Relaxed structures from a DFT study of the reaction SiHCl3(g) → SiHCl2* + Cl* (dissociative adsorption) at two neighbouring rebonded atoms at a step's foot (bare Ge and bare Ge) on otherwise H-covered Si(001)-2×1 with rebonded SB steps

They can include metastable forms and reference structures, such as a clean host or a free molecule. Learned potentials proposed many of the starting structures, and made any amorphous part.

A slab (Cl3Ge2H91Si203), relaxed in r2SCAN+rVV10 with the first 128 atoms held:
299
Lattice="15.3748 0 0 0 30.7495 0 0 0 25" pbc="T T F"
H 1.922 0.789 6
H 5.766 0.789 6
H 9.609 0.789 6
H 13.453 0.789 6
H 1.922 3.055 6
H 5.766 3.055 6
H 9.609 3.055 6
H 13.453 3.055 6
H 1.922 4.633 6
H 5.766 4.633 6
H 9.609 4.633 6
H 13.453 4.633 6
H 1.922 6.899 6
H 5.766 6.899 6
H 9.609 6.899 6
H 13.453 6.899 6
H 1.922 8.476 6
H 5.766 8.476 6
H 9.609 8.476 6
H 13.453 8.476 6
H 1.922 10.742 6
H 5.766 10.742 6
H 9.609 10.742 6
H 13.453 10.742 6
H 1.922 12.32 6
H 5.766 12.32 6
H 9.609 12.32 6
H 13.453 12.32 6
H 1.922 14.586 6
H 5.766 14.586 6
H 9.609 14.586 6
H 13.453 14.586 6
H 1.922 16.164 6
H 5.766 16.164 6
H 9.609 16.164 6
H 13.453 16.164 6
H 1.922 18.43 6
H 5.766 18.43 6
H 9.609 18.43 6
H 13.453 18.43 6
H 1.922 20.007 6
H 5.766 20.007 6
H 9.609 20.007 6
H 13.453 20.007 6
H 1.922 22.273 6
H 5.766 22.273 6
H 9.609 22.273 6
H 13.453 22.273 6
H 1.922 23.851 6
H 5.766 23.851 6
H 9.609 23.851 6
H 13.453 23.851 6
H 1.922 26.117 6
H 5.766 26.117 6
H 9.609 26.117 6
H 13.453 26.117 6
H 1.922 27.695 6
H 5.766 27.695 6
H 9.609 27.695 6
H 13.453 27.695 6
H 1.922 29.961 6
H 5.766 29.961 6
H 9.609 29.961 6
H 13.453 29.961 6
Si 1.922 1.922 6.968
Si 5.766 1.922 6.968
Si 9.609 1.922 6.968
Si 13.453 1.922 6.968
Si 1.922 5.766 6.968
Si 5.766 5.766 6.968
Si 9.609 5.766 6.968
Si 13.453 5.766 6.968
Si 1.922 9.609 6.968
Si 5.766 9.609 6.968
Si 9.609 9.609 6.968
Si 13.453 9.609 6.968
Si 1.922 13.453 6.968
Si 5.766 13.453 6.968
Si 9.609 13.453 6.968
Si 13.453 13.453 6.968
Si 1.922 17.297 6.968
Si 5.766 17.297 6.968
Si 9.609 17.297 6.968
Si 13.453 17.297 6.968
Si 1.922 21.14 6.968
Si 5.766 21.14 6.968
Si 9.609 21.14 6.968
Si 13.453 21.14 6.968
Si 1.922 24.984 6.968
Si 5.766 24.984 6.968
Si 9.609 24.984 6.968
Si 13.453 24.984 6.968
Si 1.922 28.828 6.968
Si 5.766 28.828 6.968
Si 9.609 28.828 6.968
Si 13.453 28.828 6.968
Si 0 1.922 8.327
Si 3.844 1.922 8.327
Si 7.687 1.922 8.327
Si 11.531 1.922 8.327
Si 0 5.766 8.327
Si 3.844 5.766 8.327
Si 7.687 5.766 8.327
Si 11.531 5.766 8.327
Si 0 9.609 8.327
Si 3.844 9.609 8.327
Si 7.687 9.609 8.327
Si 11.531 9.609 8.327
Si 0 13.453 8.327
Si 3.844 13.453 8.327
Si 7.687 13.453 8.327
Si 11.531 13.453 8.327
Si 0 17.297 8.327
Si 3.844 17.297 8.327
Si 7.687 17.297 8.327
Si 11.531 17.297 8.327
Si 0 21.14 8.327
Si 3.844 21.14 8.327
Si 7.687 21.14 8.327
Si 11.531 21.14 8.327
Si 0 24.984 8.327
Si 3.844 24.984 8.327
Si 7.687 24.984 8.327
Si 11.531 24.984 8.327
Si 0 28.828 8.327
Si 3.844 28.828 8.327
Si 7.687 28.828 8.327
Si 11.531 28.828 8.327
Si 0.001 3.843 9.63
Si 3.843 3.843 9.63
Si 7.687 3.843 9.63
Si 11.532 3.843 9.629
Si 3.864 11.528 9.614
Si 7.673 11.525 9.625
Si 11.546 11.525 9.625
Si 15.353 11.528 9.616
Si 3.863 26.911 9.615
Si 7.668 26.911 9.615
Si 11.551 26.911 9.615
Si 15.355 26.911 9.615
Si 3.867 15.382 9.667
Si 7.662 15.381 9.669
Si 11.558 15.382 9.669
Si 15.351 15.381 9.668
Si 3.876 19.219 9.71
Si 7.654 19.219 9.71
Si 11.565 19.219 9.71
Si 15.342 19.219 9.71
Si 3.868 23.057 9.668
Si 7.662 23.057 9.668
Si 11.556 23.057 9.668
Si 15.35 23.057 9.668
Si 0.003 7.714 9.789
Si 3.842 7.714 9.79
Si 7.682 7.715 9.791
Si 11.536 7.715 9.792
Si 3.845 30.718 9.793
Si 7.685 30.719 9.794
Si 11.534 30.718 9.793
Si 15.373 30.719 9.794
Si 1.922 3.843 10.945
Si 5.764 3.841 10.945
Si 9.61 3.837 10.943
Si 13.453 3.841 10.945
Si 1.922 11.497 10.866
Si 9.61 11.5 10.902
Si 1.922 26.94 10.869
Si 9.609 26.941 10.868
Si 5.768 11.581 10.961
Si 13.448 11.58 10.965
Si 1.922 15.381 10.954
Si 9.61 15.39 10.953
Si 1.922 19.219 11.006
Si 9.609 19.225 11.003
Si 1.922 23.056 10.953
Si 9.609 23.06 10.951
Si 5.765 26.857 10.957
Si 13.453 26.858 10.957
Si 5.763 15.433 11.071
Si 13.455 15.43 11.074
Si 5.765 23.011 11.072
Si 13.453 23.011 11.072
Si 9.608 7.74 11.224
Si 1.922 7.754 11.233
Si 5.759 7.767 11.237
Si 13.461 7.768 11.236
Si 5.765 19.222 11.173
Si 13.454 19.221 11.173
Si 1.922 30.679 11.234
Si 5.764 30.656 11.242
Si 9.611 30.676 11.231
Si 13.453 30.659 11.245
Si 1.922 13.392 12.16
Si 9.612 13.412 12.177
Si 1.922 25.043 12.161
Si 9.609 25.046 12.16
Si 5.757 13.477 12.339
Si 13.457 13.475 12.344
Si 1.922 17.269 12.304
Si 9.61 17.28 12.303
Si 1.922 21.168 12.304
Si 9.609 21.174 12.302
Si 5.765 24.968 12.338
Si 13.453 24.968 12.338
Si 1.922 2.008 12.429
Si 5.762 1.997 12.423
Si 9.613 2.003 12.426
Si 13.453 2.002 12.427
Si 1.923 5.676 12.43
Si 5.763 5.68 12.429
Si 9.61 5.668 12.429
Si 13.455 5.68 12.425
Si 1.923 9.846 12.519
Si 9.614 9.805 12.525
Si 5.728 9.858 12.539
Si 13.487 9.857 12.544
Si 1.922 28.588 12.525
Si 9.61 28.589 12.524
Si 5.764 17.278 12.555
Si 13.455 17.277 12.556
Si 5.765 21.168 12.555
Si 13.454 21.168 12.555
Si 5.765 28.558 12.558
Si 13.453 28.558 12.559
Si -0.001 2.636 13.642
Si 3.845 2.635 13.643
Si 7.685 2.621 13.634
Si 11.533 2.636 13.643
Si -0.001 5.047 13.643
Si 3.844 5.046 13.646
Si 7.684 5.028 13.632
Si 11.534 5.048 13.643
Si 0.066 13.129 13.57
Si 3.778 13.13 13.57
Si 7.745 13.206 13.569
Si 11.471 13.195 13.578
Si 0.063 25.304 13.567
Si 3.781 25.304 13.567
Si 7.75 25.308 13.566
Si 11.469 25.308 13.566
Si 0.035 10.628 13.731
Si 3.81 10.628 13.732
Ge 7.692 10.642 13.742
Si 0.024 27.802 13.736
Si 3.82 27.802 13.736
Si 7.711 27.805 13.735
Si 11.508 27.805 13.736
Ge 11.526 10.619 13.776
Si 0.116 17.181 13.805
Si 3.728 17.181 13.805
Si 7.802 17.208 13.802
Si 11.416 17.207 13.803
Si 0.116 21.257 13.804
Si 3.728 21.257 13.804
Si 7.803 21.269 13.802
Si 11.416 21.269 13.802
H 9.182 7.862 14.93
Si 0.712 15.066 14.902
Si 3.132 15.067 14.902
Si 8.399 15.115 14.914
Si 10.82 15.112 14.914
Si 0.712 23.37 14.901
Si 3.132 23.37 14.901
Si 8.399 23.379 14.901
Si 10.82 23.379 14.901
H 0 2.11 15.04
H 3.845 2.107 15.04
H 7.686 2.103 15.034
H 11.531 2.11 15.041
H 7.684 5.521 15.04
H 3.845 5.573 15.044
H 11.532 5.579 15.04
H 15.373 5.574 15.04
Si 0.715 19.219 14.981
Si 3.129 19.219 14.981
Si 8.402 19.24 14.981
Si 10.817 19.239 14.981
H 0.047 10.133 15.139
H 3.8 10.132 15.14
H 0.04 28.294 15.146
H 3.804 28.294 15.146
H 7.727 28.297 15.144
H 11.491 28.296 15.145
Cl 6.657 8.147 16.308
Si 8.692 8.095 16.295
H 0.227 15.067 16.315
H 3.617 15.067 16.315
H 7.905 15.11 16.324
H 11.31 15.111 16.325
H 0.227 23.37 16.314
H 3.617 23.37 16.314
H 7.913 23.376 16.313
H 11.305 23.376 16.313
H 0.221 19.22 16.391
H 3.623 19.22 16.391
H 7.906 19.234 16.39
H 11.312 19.234 16.391
Cl 9.424 9.861 16.988
Cl 9.334 6.598 17.507
